Relaxed point defects in Ca3Si2O7 (P21/c)

Each is one defect in a periodic cell, named by the atoms that it adds and removes. Nearby atoms may have rearranged, and its site needn't be the most stable one. Unless it was free, the lattice is the bulk crystal's, which may come from another functional.

Tl in place of one Ca atom (Ca23O56Si16Tl, charge +1), relaxed in HSE06:
96
Lattice="5.2063 0 -9.1866 7.8582 -8.89 0.0058 -7.8582 -8.89 -0.0058" pbc="T T T"
Tl 7.511 -12.731 -9.181
Ca 7.415 -3.909 -9.127
O 5.225 -14.844 -8.469
O 5.335 -5.896 -8.521
O 0.408 -7.962 -8.403
O 8.295 -8 -8.364
Si 4.591 -2.514 -8.362
Si 4.65 -11.431 -8.273
O 4.484 -9.828 -8.285
O 4.465 -0.905 -8.3
O 3.214 -12.091 -8.015
O 8.973 -5.367 -7.861
O 1.124 -5.327 -7.908
O 3.191 -3.158 -7.887
Ca 2.127 -9.71 -7.764
O 8.065 -11.289 -7.687
Ca 9.979 -9.715 -7.726
O 0.393 -11.204 -7.589
Ca -1.897 -8.228 -7.629
Ca 5.983 -8.236 -7.64
Si 0.73 -6.8 -7.344
Si 8.595 -6.829 -7.3
O 5.77 -3.049 -7.312
O 5.597 -11.936 -7.01
Si -0.793 -11.253 -6.495
O 2.019 -7.483 -6.522
O 9.871 -7.525 -6.459
Si 7.001 -11.293 -6.412
Ca 1.854 -12.663 -6.186
O -0.455 -6.761 -6.249
O 7.396 -6.795 -6.222
Ca 5.687 -5.282 -6.063
Ca 1.856 -3.803 -6.119
Ca 5.652 -14.194 -6.035
O -1.174 -9.799 -5.914
O 6.751 -9.795 -5.893
O -3.292 -7.662 -5.863
O 4.571 -7.655 -5.917
O 3.324 -14.267 -5.511
O -0.462 -12.436 -5.455
O 3.35 -5.37 -5.524
Si 3.181 -15.873 -5.41
O 7.466 -12.432 -5.396
Si 3.193 -6.976 -5.45
O 2.466 -10.353 -5.295
O 2.355 -1.471 -5.318
Ca 0.401 -8.342 -4.669
Ca 8.264 -8.37 -4.647
Ca -2.938 -9.43 -4.496
Ca 4.866 -9.42 -4.537
O 2.703 -7.432 -3.968
O 2.693 -16.283 -3.909
Si 2.025 -10.809 -3.799
O 5.709 -5.352 -3.787
O -2.176 -5.35 -3.768
Si 2.019 -1.928 -3.792
O 1.9 -12.417 -3.71
O 1.899 -3.533 -3.696
O 0.653 -10.15 -3.285
O -1.449 -7.981 -3.266
O 6.433 -7.975 -3.271
Ca -0.432 -12.546 -3.214
O 8.539 -10.144 -3.212
Ca 3.377 -14.013 -3.091
Ca 3.37 -5.127 -3.06
Ca -0.431 -3.627 -3.108
O -2.105 -11.055 -2.884
O 5.688 -11.021 -2.944
O -4.573 -10.287 -2.846
O 3.222 -10.262 -2.769
Si -1.866 -6.525 -2.712
Si 6.01 -6.521 -2.728
Si -3.379 -10.993 -1.889
Si 4.47 -10.942 -1.896
O -0.609 -5.824 -1.85
O -0.613 -14.671 -1.845
O 4.788 -6.59 -1.673
O -3.085 -6.562 -1.646
Ca -0.739 -9.553 -1.544
Ca 7.109 -9.532 -1.539
Ca -4.776 -8.117 -1.482
Ca 3.051 -8.065 -1.463
O -3.827 -12.436 -1.34
O 4.058 -12.416 -1.335
O 1.965 -5.706 -1.321
O 1.915 -14.441 -1.202
O 0.759 -16.793 -0.94
O 0.725 -7.969 -0.895
Si 0.532 -15.211 -0.768
O -3.112 -9.793 -0.848
O 4.758 -9.797 -0.815
Si 0.589 -6.365 -0.823
O -0.161 -3.003 -0.657
O 0.214 -11.895 -0.468
Ca -2.313 -13.936 -0.074
Ca -2.172 -5.002 -0.053

Tl in place of one Ca atom (Ca23O56Si16Tl, atomic moments summing to 0.9 μB), relaxed in HSE06:
96
Lattice="5.2063 0 -9.1866 7.8582 -8.89 0.0058 -7.8582 -8.89 -0.0058" pbc="T T T"
Ca 7.428 -3.927 -9.12
O 5.256 -14.854 -8.506
O 5.347 -5.909 -8.542
O 0.438 -7.996 -8.369
O 8.294 -7.989 -8.38
Si 4.609 -2.537 -8.368
Si 4.552 -11.397 -8.321
O 4.446 -9.786 -8.279
O 4.488 -0.929 -8.289
O 3.158 -12.044 -7.855
O 1.236 -5.393 -7.861
O 9.004 -5.358 -7.883
O 3.213 -3.188 -7.908
Ca 2.103 -9.735 -7.735
Ca 10.012 -9.711 -7.733
Ca 5.978 -8.228 -7.651
O 0.365 -11.221 -7.569
Ca -1.882 -8.237 -7.638
O 8.221 -11.174 -7.543
Si 0.765 -6.829 -7.311
Si 8.607 -6.814 -7.326
O 5.763 -3.087 -7.296
O 5.676 -11.901 -7.206
Si -0.818 -11.271 -6.472
O 9.872 -7.519 -6.475
Si 7.013 -11.252 -6.45
O 2.011 -7.548 -6.441
O -0.446 -6.77 -6.244
O 7.408 -6.766 -6.245
Ca 1.828 -3.793 -6.16
Ca 5.677 -14.163 -6.089
Ca 1.811 -12.684 -6.138
Ca 5.669 -5.288 -6.046
O -1.201 -9.813 -5.905
O 6.674 -9.78 -5.89
O -3.286 -7.653 -5.915
O 4.588 -7.615 -5.923
O 3.329 -14.264 -5.517
O 3.315 -5.375 -5.49
Si 3.194 -15.87 -5.438
O -0.485 -12.436 -5.414
O 7.382 -12.433 -5.425
Si 3.2 -6.982 -5.419
O 2.416 -10.358 -5.259
O 2.453 -1.466 -5.291
Ca 0.388 -8.404 -4.677
Ca 8.237 -8.36 -4.673
Ca -3.014 -9.423 -4.52
Ca 4.843 -9.389 -4.523
O 2.73 -16.317 -3.942
O 2.779 -7.465 -3.925
Si 2.015 -10.835 -3.761
O -2.16 -5.372 -3.805
O 5.691 -5.347 -3.765
Si 2.019 -1.922 -3.793
O 1.884 -12.442 -3.676
O 1.88 -3.528 -3.704
O 8.514 -10.139 -3.276
O -1.438 -7.997 -3.299
O 6.42 -7.97 -3.278
O 0.649 -10.17 -3.24
Ca -0.454 -3.63 -3.15
Ca 3.391 -14.037 -3.087
Ca -0.469 -12.512 -3.133
Ca 3.375 -5.114 -3.05
O -2.186 -11.019 -2.958
O 5.726 -10.965 -2.994
O -4.641 -10.272 -2.774
O 3.233 -10.305 -2.752
Si -1.845 -6.541 -2.746
Si 6.014 -6.52 -2.711
O -0.574 -14.703 -1.872
Si -3.4 -10.978 -1.893
Si 4.524 -10.968 -1.922
O -0.587 -5.835 -1.884
O -3.052 -6.598 -1.67
Ca 7.122 -9.554 -1.552
O 4.815 -6.573 -1.63
Ca -0.779 -9.563 -1.539
Ca -4.781 -8.089 -1.459
Ca 3.078 -8.072 -1.467
O 4.221 -12.477 -1.421
O 1.982 -14.622 -1.284
O -3.816 -12.428 -1.336
O 1.977 -5.715 -1.331
O 0.742 -16.86 -0.91
O 0.732 -7.982 -0.916
Si 0.568 -15.261 -0.797
O -3.107 -9.804 -0.833
O 4.791 -9.826 -0.827
Si 0.598 -6.377 -0.844
O -0.109 -2.996 -0.663
O -0.276 -11.89 -0.639
Ca -2.227 -13.836 -0.08
Tl 2.306 -12.692 -0.065
Ca -2.189 -5.018 -0.08

Tl in place of one Ca atom (Ca23O56Si16Tl, charge -1), relaxed in HSE06:
96
Lattice="5.2063 0 -9.1866 7.8582 -8.89 0.0058 -7.8582 -8.89 -0.0058" pbc="T T T"
Ca 7.417 -3.933 -9.119
O 5.359 -5.889 -8.563
O 5.265 -14.819 -8.525
O 8.303 -7.968 -8.389
Si 4.616 -2.538 -8.387
Si 4.493 -11.359 -8.305
O 4.411 -9.746 -8.273
O 0.467 -8.007 -8.32
O 4.505 -0.931 -8.29
O 9.016 -5.342 -7.876
O 3.222 -3.188 -7.935
O 1.308 -5.424 -7.787
O 3.153 -12.009 -7.707
Ca 2.074 -9.731 -7.691
Ca 10.044 -9.695 -7.747
Ca 5.972 -8.215 -7.659
O 0.343 -11.229 -7.558
Ca -1.883 -8.218 -7.647
O 8.325 -11.051 -7.351
O 5.733 -11.84 -7.312
Si 0.775 -6.829 -7.262
Si 8.607 -6.797 -7.332
O 5.751 -3.102 -7.297
Si -0.843 -11.277 -6.467
O 9.848 -7.513 -6.455
Si 7.016 -11.2 -6.436
O 1.976 -7.566 -6.33
O 7.393 -6.74 -6.265
O -0.47 -6.774 -6.233
Ca 1.802 -3.767 -6.182
Ca 5.684 -14.125 -6.127
Ca 1.771 -12.698 -6.094
O -3.301 -7.651 -5.957
O 4.583 -7.557 -5.962
Ca 5.642 -5.276 -6.038
O -1.23 -9.821 -5.9
O 6.588 -9.744 -5.876
O 3.319 -14.261 -5.511
Si 3.197 -15.866 -5.44
O -0.518 -12.431 -5.394
O 7.296 -12.42 -5.419
Si 3.205 -6.964 -5.386
O 3.289 -5.357 -5.436
O 2.306 -10.328 -5.235
O 2.606 -1.492 -5.226
Ca 0.35 -8.48 -4.695
Ca 8.204 -8.345 -4.7
Ca -3.083 -9.415 -4.528
Ca 4.822 -9.298 -4.495
O 2.771 -16.348 -3.949
O 2.913 -7.488 -3.875
O -2.158 -5.406 -3.84
Si 2.031 -1.919 -3.768
O 1.864 -12.453 -3.666
Si 1.996 -10.846 -3.731
O 5.681 -5.32 -3.744
O 1.846 -3.521 -3.677
O 8.511 -10.107 -3.344
O -1.425 -8.015 -3.313
O 6.434 -7.924 -3.279
O 0.642 -10.191 -3.159
Ca -0.501 -3.621 -3.164
Ca 3.398 -14.051 -3.055
Ca -0.522 -12.478 -3.104
O 5.787 -10.842 -3.06
O -2.26 -10.988 -2.98
Ca 3.386 -5.085 -3.031
O 3.265 -10.342 -2.778
Si -1.828 -6.554 -2.769
O -4.714 -10.265 -2.661
Si 6.036 -6.482 -2.686
Si 4.601 -10.979 -1.979
O -0.527 -14.675 -1.891
Si -3.423 -10.961 -1.857
O -0.565 -5.839 -1.919
O -3.016 -6.634 -1.678
O 4.449 -12.52 -1.571
Ca 7.155 -9.536 -1.568
O 4.857 -6.546 -1.585
Ca -0.834 -9.534 -1.519
Ca 3.11 -8.063 -1.466
Ca -4.792 -8.052 -1.424
O 2.039 -14.689 -1.306
O -3.816 -12.422 -1.305
O 1.994 -5.728 -1.336
O 0.728 -16.857 -0.872
O 4.81 -9.846 -0.852
O 0.734 -7.982 -0.919
Si 0.603 -6.375 -0.859
Si 0.619 -15.239 -0.804
O -3.109 -9.8 -0.793
O -0.586 -11.874 -0.655
O -0.065 -2.966 -0.678
Tl 2.177 -12.32 -0.334
Ca -2.181 -13.769 -0.055
Ca -2.258 -5.015 -0.099
